Relaxed surfaces of YLa3Te6 (R3)

Miller indices refer to the conventional cell with roughly a = 8.0 Å, c = 21.6 Å. A slab's termination, or an adsorbate's site, needn't be the most stable one. Unless it was free, the lattice is the bulk crystal's, which may come from another functional.

A (0001) slab (6 La, 12 Te and 2 Y atoms), relaxed in r2SCAN+rVV10 with the first 8 atoms held:
20
Lattice="8.0036 0 0 -4.0018 6.9313 0 0 0 29.3158" pbc="T T F"
Te 1.223 2.575 12.959
Te -2.384 4.585 12.959
Te 1.161 6.703 12.959
La 0 0 14.371
Y 0 4.621 14.945
Te -1.109 2.223 16.491
Te 2.631 4.859 16.491
Te -1.522 6.78 16.491
Te 2.597 0.164 9.317
Te 6.563 2.167 9.317
Te 2.845 4.6 9.317
La 0 4.621 10.64
Y 0 0 10.655
La 4.002 2.31 11.141
La 4.002 2.31 18.242
La 0 0 18.75
La 0 4.621 18.788
Te 5.24 0.163 20.146
Te 1.523 2.312 20.146
Te 5.243 4.456 20.146

A (01-12) slab (9 La, 18 Te and 3 Y atoms), relaxed in r2SCAN+rVV10 with the first 10 atoms held:
30
Lattice="8.0036 0 0 0 8.4923 0 0 0 30.8745" pbc="T T F"
Te 2.893 2.417 13.635
Te 1.161 6.613 13.771
La 0 3.62 14.311
La 4.002 7.921 14.347
Te 5.62 5.46 15.548
Te 6.482 1.125 15.628
La 4.002 2.965 16.64
Y 0 7.146 16.598
Te 2.631 0.08 17.239
Te 1.223 4.366 17.235
Te 6.897 6.144 7.848
Te 5.094 1.903 7.892
La 7.769 3.235 8.702
La 4.207 7.467 8.663
Te 1.622 0.769 9.583
Te 2.452 4.918 9.658
Y 3.951 2.474 10.711
La 0.063 6.78 10.778
Te 6.553 3.916 11.49
Te 5.299 8.219 11.471
Te 6.912 7.162 19.442
Te 5.322 2.743 19.471
La 0.09 4.155 20.246
La 3.973 8.28 20.213
Te 1.673 1.691 21.498
Te 2.476 5.847 21.664
Y 4.241 3.354 22.146
La 7.84 7.692 22.38
Te 6.643 4.843 23.022
Te 5.198 0.643 23.077
